Relaxed surfaces of GdBi7In8S24 (Cm)

Miller indices refer to the conventional cell with roughly a = 13.0 Å, b = 15.6 Å, c = 12.0 Å, beta = 125.3°. A slab's termination, or an adsorbate's site, needn't be the most stable one. Unless it was free, the lattice is the bulk crystal's, which may come from another functional.

A (20-1) slab (14 Bi, 2 Gd, 16 In and 48 S atoms, net moment 14 μB), relaxed in r2SCAN+rVV10 with the first 24 atoms held:
80
Lattice="12.5075 0 0 -2.8155 12.1865 0 0 0 27.4661" pbc="T T F"
S 6.164 0.078 12.122
S 8.599 3.109 12.127
In 4.855 6.086 12.145
S 11.003 6.163 12.122
S 0.891 9.239 12.088
In 2.457 3.049 12.155
In 7.274 9.106 12.155
In -2.788 12.165 12.16
S 0.208 2.333 13.253
S 2.62 5.395 13.266
S 5.025 8.419 13.266
S 7.466 11.458 13.253
S 3.696 2.024 14.2
S 6.143 5.062 14.229
S 8.552 8.13 14.2
S -1.538 11.171 14.207
In 1.438 1.34 15.327
In 3.849 4.385 15.316
S 0.163 7.35 15.343
In 6.286 7.45 15.316
S 2.568 10.373 15.343
In 8.71 10.484 15.327
S 7.755 1.286 15.353
S 10.184 4.341 15.353
S 3.413 2.266 7.691
S 5.857 5.289 7.695
S 8.253 8.351 7.691
S -1.811 11.388 7.739
S 7.548 1.482 8.785
S 9.947 4.498 8.785
S -0.174 7.59 8.815
S 2.258 10.647 8.815
In 1.356 1.42 8.934
In 3.783 4.464 8.931
In 6.194 7.496 8.931
In 8.614 10.546 8.934
Bi 5.052 0.979 9.675
Bi 7.472 4.005 9.679
Bi 9.875 7.043 9.675
Gd -0.258 10.152 9.712
S 11.412 0.871 9.948
S 1.319 3.916 9.947
S 3.728 6.983 9.901
S 6.174 10.02 9.947
S 2.471 0.488 11.039
S 9.773 9.669 11.039
S 4.863 3.607 11.08
S 7.272 6.636 11.08
Bi 0.891 6.763 11.145
Bi 3.303 9.796 11.145
Bi 8.591 0.626 11.184
Bi 11.016 3.675 11.184
Gd 7.675 3.843 16.245
Bi 5.378 0.699 16.278
Bi 10.221 6.789 16.278
Bi 0.167 9.814 16.301
S 11.521 0.785 16.383
S 1.464 3.826 16.402
S 3.882 6.86 16.403
S 6.293 9.899 16.402
S 5.092 3.476 17.462
S 7.452 6.443 17.462
S 2.552 0.462 17.57
S 9.817 9.596 17.57
Bi 8.881 0.444 17.742
Bi 11.259 3.433 17.742
Bi 1.269 6.433 17.771
Bi 3.71 9.502 17.771
In 4.996 5.974 18.514
In 2.464 2.921 18.557
S 8.809 2.941 18.628
In 7.4 9.129 18.557
In -2.754 12.138 18.561
S -1.219 5.956 18.669
S 1.223 8.975 18.675
S 3.614 12.034 18.669
S 0.403 2.141 19.788
S 2.961 5.088 19.754
S 5.401 8.156 19.754
S 7.697 11.312 19.788

A (010) slab (14 Bi, 2 Gd, 16 In and 48 S atoms, net moment 14 μB), relaxed in r2SCAN+rVV10 with the first 30 atoms held:
80
Lattice="12.016 0 0 4.4401 10.6068 0 0 0 30.9806" pbc="T T F"
S 1.502 0.394 13.531
In 11.1 1.385 13.541
S 3.338 4.108 13.529
S 9.759 5.773 13.517
S 4.851 7.555 13.53
Bi 13.904 8.157 13.511
S 11.51 9.363 13.549
S 8.648 2.272 13.553
Bi 5.762 2.863 13.555
In 7.299 6.693 13.556
S 4.905 1.206 15.485
Bi 2.476 2.451 15.475
S 11.617 3.06 15.483
In 9.158 3.907 15.514
S 6.76 4.898 15.482
S 13.133 6.509 15.496
Bi 10.704 7.754 15.505
S 7.829 8.363 15.498
In 5.37 9.21 15.467
S 14.988 10.201 15.499
In 11.087 1.39 17.425
S 3.282 4.06 17.432
S 9.73 5.698 17.449
In 7.312 6.689 17.44
S 4.86 7.576 17.428
Bi 13.99 8.167 17.425
S 1.531 0.47 17.464
S 8.639 2.251 17.451
Bi 5.676 2.853 17.469
S 11.566 9.411 17.452
S 7.331 7.988 7.453
S 13.081 6.439 7.694
S 15.149 10.132 7.677
Bi 10.798 7.487 7.751
In 5.316 9.148 8.14
S 8.846 2.396 9.481
Bi 13.95 8.104 9.48
S 11.457 9.306 9.457
S 3.403 4.049 9.557
S 9.736 5.942 9.551
In 10.935 1.13 9.713
Bi 5.711 3.034 9.675
In 7.367 6.93 9.693
S 1.433 0.427 9.769
S 4.775 7.417 9.928
S 6.856 4.846 11.346
S 5.047 1.305 11.457
Bi 2.484 2.552 11.461
In 9.23 3.749 11.525
S 11.682 3.017 11.576
S 13.09 6.556 11.596
Gd 10.643 7.713 11.555
S 7.88 8.415 11.672
In 5.31 9.28 11.67
S 14.859 10.167 11.701
S 11.668 3.112 19.309
In 9.098 3.976 19.31
S 6.631 4.864 19.28
S 4.862 1.253 19.385
Gd 2.415 2.41 19.426
S 7.894 8.32 19.405
S 13.275 6.609 19.524
Bi 10.712 7.856 19.52
In 5.442 9.052 19.456
S 15.084 10.149 19.634
S 8.563 2.113 21.053
S 9.661 5.731 21.211
In 11.155 1.627 21.287
In 7.147 6.433 21.268
Bi 13.939 8.337 21.306
S 1.508 0.638 21.429
S 11.631 9.352 21.423
Bi 5.722 2.8 21.5
S 3.229 4.002 21.524
S 5.058 7.7 21.5
In 9.104 3.845 22.84
Bi 2.57 2.184 23.229
S 4.852 1.135 23.287
S 6.921 4.829 23.304
S 11.119 2.685 23.527

A (100) slab (14 Bi, 2 Gd, 16 In and 48 S atoms, net moment 14 μB), relaxed in r2SCAN+rVV10 with the first 24 atoms held:
80
Lattice="12.016 0 0 0 15.5707 0 0 0 25.1919" pbc="T T F"
In 7.312 1.943 11.208
In 7.299 5.827 11.203
In 7.299 9.743 11.203
In 7.312 13.627 11.208
S 1.136 0 11.382
S 1.117 3.887 11.387
S 1.064 7.785 11.381
S 1.117 11.684 11.387
S 9.759 5.866 12.123
S 9.759 9.704 12.123
S 9.73 1.934 12.199
S 9.73 13.637 12.199
S 6.714 0 12.995
S 6.76 3.901 12.999
S 6.769 7.785 12.993
S 6.76 11.669 12.999
S 3.282 1.951 13.836
S 3.338 5.854 13.788
S 3.338 9.717 13.788
S 3.282 13.619 13.836
In 9.141 0 13.988
In 9.158 3.869 13.989
In 9.169 7.785 13.988
In 9.158 11.701 13.989
S 3.168 0 7.787
S 3.146 3.89 7.792
S 3.141 7.785 7.791
S 3.146 11.681 7.792
S 11.63 1.937 8.417
S 11.63 13.634 8.417
S 11.517 5.855 8.501
S 11.517 9.715 8.501
In 5.102 0 9.242
In 5.091 3.896 9.213
In 5.099 7.785 9.211
In 5.091 11.675 9.213
S 7.583 0 9.444
S 7.579 3.891 9.436
S 7.579 11.68 9.436
Bi 2.064 1.963 9.515
S 7.653 7.785 9.453
Bi 2.064 13.608 9.515
Bi 1.94 5.891 9.582
Bi 1.94 9.68 9.582
Bi 10.928 0 10.152
Bi 10.882 3.87 10.158
Gd 10.711 7.785 10.248
Bi 10.882 11.701 10.158
S 4.726 1.956 10.78
S 4.74 5.853 10.752
S 4.74 9.717 10.752
S 4.726 13.615 10.78
S 11.806 0 14.411
S 11.74 3.903 14.411
S 11.736 7.785 14.418
S 11.74 11.668 14.411
Bi 5.552 1.932 15.008
Bi 5.581 5.836 15.006
Bi 5.581 9.735 15.006
Bi 5.552 13.639 15.008
Gd 2.41 0 15.602
Bi 2.421 7.785 15.624
Bi 2.407 3.908 15.665
S 8.89 5.828 15.733
S 8.89 9.743 15.733
Bi 2.407 11.662 15.665
S 8.901 1.925 15.764
S 8.901 13.646 15.764
In 11.381 1.946 15.946
In 11.381 13.625 15.946
In 11.371 5.839 15.971
In 11.371 9.732 15.971
S 4.888 0 16.713
S 4.861 3.893 16.747
S 4.857 7.785 16.74
S 4.861 11.678 16.747
S 1.333 1.925 17.345
S 1.333 13.646 17.345
S 1.298 5.856 17.409
S 1.298 9.715 17.409

A (110) slab (14 Bi, 2 Gd, 16 In and 48 S atoms, net moment 14 μB), relaxed in r2SCAN+rVV10 with the first 40 atoms held:
80
Lattice="10.1532 0 0 4.483 11.1484 0 0 0 32.4567" pbc="T T F"
S 8.425 0.303 12.077
S 7.761 4.499 12.34
In 4.912 9.975 12.345
Gd 9.777 2.693 12.61
S 7.125 8.503 12.745
S 1.797 0.927 13.128
Bi 9.313 6.456 13.316
In 8.562 10.51 13.546
S 11.33 4.756 13.594
S 10.719 9.084 13.824
S 5.415 1.475 14.264
In 7.579 0.034 14.55
S 4.764 5.765 14.497
Bi 6.8 4.017 14.771
S 4.148 9.71 14.927
S 9.007 2.111 15.288
Bi 6.339 7.745 15.511
In 1.08 0.58 15.749
S 8.364 6.006 15.795
S 7.722 10.299 16.001
S 2.441 2.674 16.456
In 4.608 1.242 16.74
S 11.955 6.956 16.672
Bi 3.835 5.236 16.951
S 11.322 10.899 17.118
S 6.02 3.28 17.565
Bi 13.49 8.952 17.715
In 8.227 1.777 17.955
S 5.388 7.223 17.978
S 0.241 0.356 18.202
S 9.61 3.871 18.638
In 1.628 2.441 18.929
S 8.967 8.097 18.908
Bi 11.007 6.408 19.137
S 3.828 0.911 19.311
S 3.055 4.473 19.742
Bi 10.462 10.076 19.927
In 5.252 2.954 20.132
S 12.556 8.403 20.171
S 7.413 1.545 20.414
S 8.884 8.811 7.581
S 3.568 1.881 7.885
S 2.663 6.201 8.23
In 10.938 7.77 8.3
Bi 5.728 0.417 8.386
Bi 5.173 4.099 8.8
S 12.438 9.699 8.938
S 7.103 2.508 9.123
S 6.281 6.623 9.296
In 4.194 7.947 9.406
S 5.731 10.117 9.845
In 7.817 8.591 9.92
S 10.733 3.22 10.109
Bi 2.628 1.547 10.314
S 10 7.207 10.635
S 9.355 10.735 10.791
Bi 12.209 5.237 11.064
S 4.216 3.641 11.206
In 11.544 9.297 11.389
S 3.464 7.831 11.835
S 6.724 5.179 20.664
In 8.774 3.624 21.083
S 5.933 9.259 21.335
Gd 8.037 7.537 21.444
S 10.986 2.246 21.707
S 10.251 5.78 21.81
Bi 3.045 0.141 22.13
S 9.561 9.627 22.389
In 2.363 4.367 22.517
S 4.447 2.846 22.624
In 5.935 4.971 23.08
S 3.877 6.348 23.164
S 13.2 10.499 23.416
S 7.885 3.276 23.572
Bi 4.953 8.872 23.731
Bi 10.138 1.408 24.11
In 9.384 5.194 24.171
S 7.505 6.787 24.16
S 6.616 11.06 24.584
S 11.463 4.217 24.875
